Relaxed surfaces of KZr3N2O2 (R-3m)

Miller indices refer to the conventional cell with roughly a = 3.3 Å, c = 34.4 Å. A slab's termination, or an adsorbate's site, needn't be the most stable one. Unless it was free, the lattice is the bulk crystal's, which may come from another functional.

A (0001) slab (2 K, 4 N, 4 O and 6 Zr atoms), relaxed in r2SCAN:
16
Lattice="3.2531 0 0 0 5.6344 0 0 0 27.0333" pbc="T T F"
K 0 5.562 7.815
O 1.627 0.894 9.751
O 0 3.788 9.822
Zr 0 1.891 10.877
Zr 1.627 4.684 10.956
N 0 0.027 12.134
N 1.627 2.793 12.122
Zr 1.627 0.939 13.517
Zr 0 3.756 13.517
N 0 1.851 14.9
N 1.627 4.719 14.912
Zr 1.627 2.828 16.078
Zr 0 5.622 16.156
O 0 3.724 17.212
O 1.627 0.984 17.282
K 0 1.95 19.219

A (0001) slab with CO added as an adsorbate (1 C, 4 K, 8 N, 9 O and 12 Zr atoms), relaxed in r2SCAN with the first 22 atoms held:
34
Lattice="3.2531 5.6344 0 -3.2531 5.6344 0 0 0 27.0333" pbc="T T F"
K 0 5.562 6.565
K 0 11.197 6.565
O -1.627 6.529 8.501
O 1.627 6.529 8.501
O 0 3.788 8.572
O 0 9.423 8.572
Zr 0 1.891 9.627
Zr 0 7.525 9.627
Zr -1.627 4.684 9.706
Zr 1.627 4.684 9.706
N 0 0.027 10.884
N 0 5.661 10.884
N -1.627 8.428 10.872
N 1.627 8.428 10.872
Zr 0 3.756 12.267
Zr -1.627 6.574 12.267
Zr 1.627 6.574 12.267
Zr 0 9.391 12.267
N 0 1.851 13.65
N 0 7.486 13.65
N -1.627 4.719 13.662
N 1.627 4.719 13.662
Zr -1.626 2.828 14.83
Zr 1.626 2.829 14.827
Zr 0 5.621 14.909
Zr 0 11.255 14.904
O 0.003 3.722 15.964
O -1.626 6.615 16.017
O 1.626 6.615 16.03
O -0.003 9.358 15.964
K 0.003 1.923 17.959
K -0.005 7.586 17.962
C -1.557 5.146 19.041
O -1.6 3.972 19.084

A (0001) slab with CO added as an adsorbate (1 C, 4 K, 8 N, 9 O and 12 Zr atoms), relaxed in r2SCAN with the first 22 atoms held:
34
Lattice="3.2531 5.6344 0 -3.2531 5.6344 0 0 0 27.0333" pbc="T T F"
K 0 5.562 6.565
K 0 11.197 6.565
O -1.627 6.529 8.501
O 1.627 6.529 8.501
O 0 3.788 8.572
O 0 9.423 8.572
Zr 0 1.891 9.627
Zr 0 7.525 9.627
Zr -1.627 4.684 9.706
Zr 1.627 4.684 9.706
N 0 0.027 10.884
N 0 5.661 10.884
N -1.627 8.428 10.872
N 1.627 8.428 10.872
Zr 0 3.756 12.267
Zr -1.627 6.574 12.267
Zr 1.627 6.574 12.267
Zr 0 9.391 12.267
N 0 1.851 13.65
N 0 7.486 13.65
N -1.627 4.719 13.662
N 1.627 4.719 13.662
Zr -1.627 2.828 14.833
Zr 1.627 2.829 14.829
Zr 0 5.62 14.902
Zr 0 11.254 14.904
O 0.001 3.727 15.964
O -1.628 6.616 16.018
O 1.627 6.611 16.036
O -0.001 9.358 15.965
K -0.005 1.945 17.957
K -0.004 7.531 17.964
C -1.779 4.32 19.064
O -1.682 5.489 19.123

A (0001) slab (4 K, 8 N, 8 O and 12 Zr atoms), relaxed in r2SCAN with the first 22 atoms held:
32
Lattice="3.2531 5.6344 0 -3.2531 5.6344 0 0 0 27.0333" pbc="T T F"
K 0 5.562 6.565
K 0 11.197 6.565
O -1.627 6.529 8.501
O 1.627 6.529 8.501
O 0 3.788 8.572
O 0 9.423 8.572
Zr 0 1.891 9.627
Zr 0 7.525 9.627
Zr -1.627 4.684 9.706
Zr 1.627 4.684 9.706
N 0 0.027 10.884
N 0 5.661 10.884
N -1.627 8.428 10.872
N 1.627 8.428 10.872
Zr 0 3.756 12.267
Zr -1.627 6.574 12.267
Zr 1.627 6.574 12.267
Zr 0 9.391 12.267
N 0 1.851 13.65
N 0 7.486 13.65
N -1.627 4.719 13.662
N 1.627 4.719 13.662
Zr -1.627 2.829 14.829
Zr 1.627 2.829 14.83
Zr 0 5.621 14.906
Zr 0 11.256 14.906
O 0 3.724 15.963
O -1.627 6.615 16.026
O 1.627 6.616 16.029
O 0 9.359 15.963
K 0 1.948 17.972
K 0 7.583 17.972

A (0001) slab (4 K, 8 N, 8 O and 12 Zr atoms), relaxed in HSE06+D4 with the first 22 atoms held:
32
Lattice="3.2531 5.6344 0 -3.2531 5.6344 0 0 0 27.0333" pbc="T T F"
K 0 5.562 6.565
K 0 11.197 6.565
O -1.627 6.529 8.501
O 1.627 6.529 8.501
O 0 3.788 8.572
O 0 9.423 8.572
Zr 0 1.891 9.627
Zr 0 7.525 9.627
Zr -1.627 4.684 9.706
Zr 1.627 4.684 9.706
N 0 0.027 10.884
N 0 5.661 10.884
N -1.627 8.428 10.872
N 1.627 8.428 10.872
Zr 0 3.756 12.267
Zr -1.627 6.574 12.267
Zr 1.627 6.574 12.267
Zr 0 9.391 12.267
N 0 1.851 13.65
N 0 7.486 13.65
N -1.627 4.719 13.662
N 1.627 4.719 13.662
Zr -1.627 2.829 14.811
Zr 1.627 2.829 14.811
Zr 0 5.623 14.889
Zr 0 11.258 14.889
O 0 3.727 15.927
O 0 9.362 15.927
O -1.627 6.617 15.991
O 1.627 6.617 15.991
K 0 1.959 17.977
K 0 7.594 17.977

A (0001) slab with CO added as an adsorbate (1 C, 4 K, 8 N, 9 O and 12 Zr atoms), relaxed in HSE06+D4 with the first 22 atoms held:
34
Lattice="3.2531 5.6344 0 -3.2531 5.6344 0 0 0 27.0333" pbc="T T F"
K 0 5.562 6.565
K 0 11.197 6.565
O -1.627 6.529 8.501
O 1.627 6.529 8.501
O 0 3.788 8.572
O 0 9.423 8.572
Zr 0 1.891 9.627
Zr 0 7.525 9.627
Zr -1.627 4.684 9.706
Zr 1.627 4.684 9.706
N 0 0.027 10.884
N 0 5.661 10.884
N -1.627 8.428 10.872
N 1.627 8.428 10.872
Zr 0 3.756 12.267
Zr -1.627 6.574 12.267
Zr 1.627 6.574 12.267
Zr 0 9.391 12.267
N 0 1.851 13.65
N 0 7.486 13.65
N -1.627 4.719 13.662
N 1.627 4.719 13.662
Zr -1.627 2.829 14.811
Zr 1.627 2.829 14.809
Zr 0 5.622 14.891
Zr 0 11.256 14.891
O 0.002 3.725 15.931
O -0.002 9.359 15.931
O -1.627 6.617 15.986
O 1.627 6.618 15.994
K 0.004 1.946 17.94
K -0.004 7.581 17.94
O -1.627 3.996 19.034
C -1.627 5.159 19.003
